Relaxed surfaces of Hg3CaBr2As6O18 (P-1)

Miller indices refer to the conventional cell with roughly a = 9.7 Å, b = 4.9 Å, c = 21.1 Å, alpha = 92.5°, beta = 90.1°, gamma = 119.8°. A slab's termination, or an adsorbate's site, needn't be the most stable one. Unless it was free, the lattice is the bulk crystal's, which may come from another functional.

A (001) slab (12 As, 4 Br, 2 Ca, 6 Hg and 36 O atoms), relaxed in r2SCAN+rVV10:
60
Lattice="4.855 0 0 0.0514 8.3814 0 0 0 33.6176" pbc="T T F"
Br 4.296 0.974 7.445
Br 1.923 5.182 7.445
Hg 3.487 2.407 9.202
Hg 1.096 6.599 9.205
O 0.676 2.088 10.744
O 2.771 3.668 10.737
O 0.371 7.851 10.743
O 2.738 0.485 10.756
O 0.34 4.685 10.756
O 3.122 6.278 10.769
As 1.253 0.707 11.775
As 1.234 3.474 11.774
As 3.714 4.89 11.782
As 3.693 7.669 11.783
O 4.582 0.51 12.764
O 1.843 2.091 12.817
O 4.594 3.657 12.812
O 2.191 4.673 12.778
O 4.298 6.281 12.826
O 2.201 7.875 12.831
Ca 3.676 2.08 14.294
Hg 1.263 6.274 14.294
O 2.731 0.531 15.793
O 0.631 2.097 15.805
O 2.754 3.657 15.792
O 0.318 4.683 15.772
O 3.091 6.287 15.762
O 0.337 7.892 15.769
As 1.222 0.696 16.818
As 1.245 3.495 16.818
As 3.661 4.887 16.799
As 3.685 7.686 16.799
O 4.57 0.49 17.848
O 4.589 3.698 17.845
O 2.153 4.724 17.826
O 4.276 6.284 17.813
O 2.176 7.85 17.825
O 1.816 2.094 17.855
Hg 3.643 2.108 19.324
Ca 1.23 6.301 19.324
O 2.705 0.506 20.786
O 0.608 2.1 20.791
O 2.715 3.709 20.839
O 0.312 4.725 20.806
O 3.064 6.291 20.801
O 0.324 7.871 20.854
As 1.214 0.712 21.834
As 1.193 3.491 21.836
As 3.672 4.907 21.844
As 3.654 7.675 21.842
O 1.785 2.103 22.848
O 4.536 0.53 22.874
O 4.566 3.696 22.862
O 2.136 4.713 22.88
O 4.231 6.293 22.873
O 2.169 7.897 22.862
Hg 3.81 1.782 24.412
Hg 1.419 5.975 24.416
Br 2.983 3.199 26.173
Br 0.61 7.407 26.172
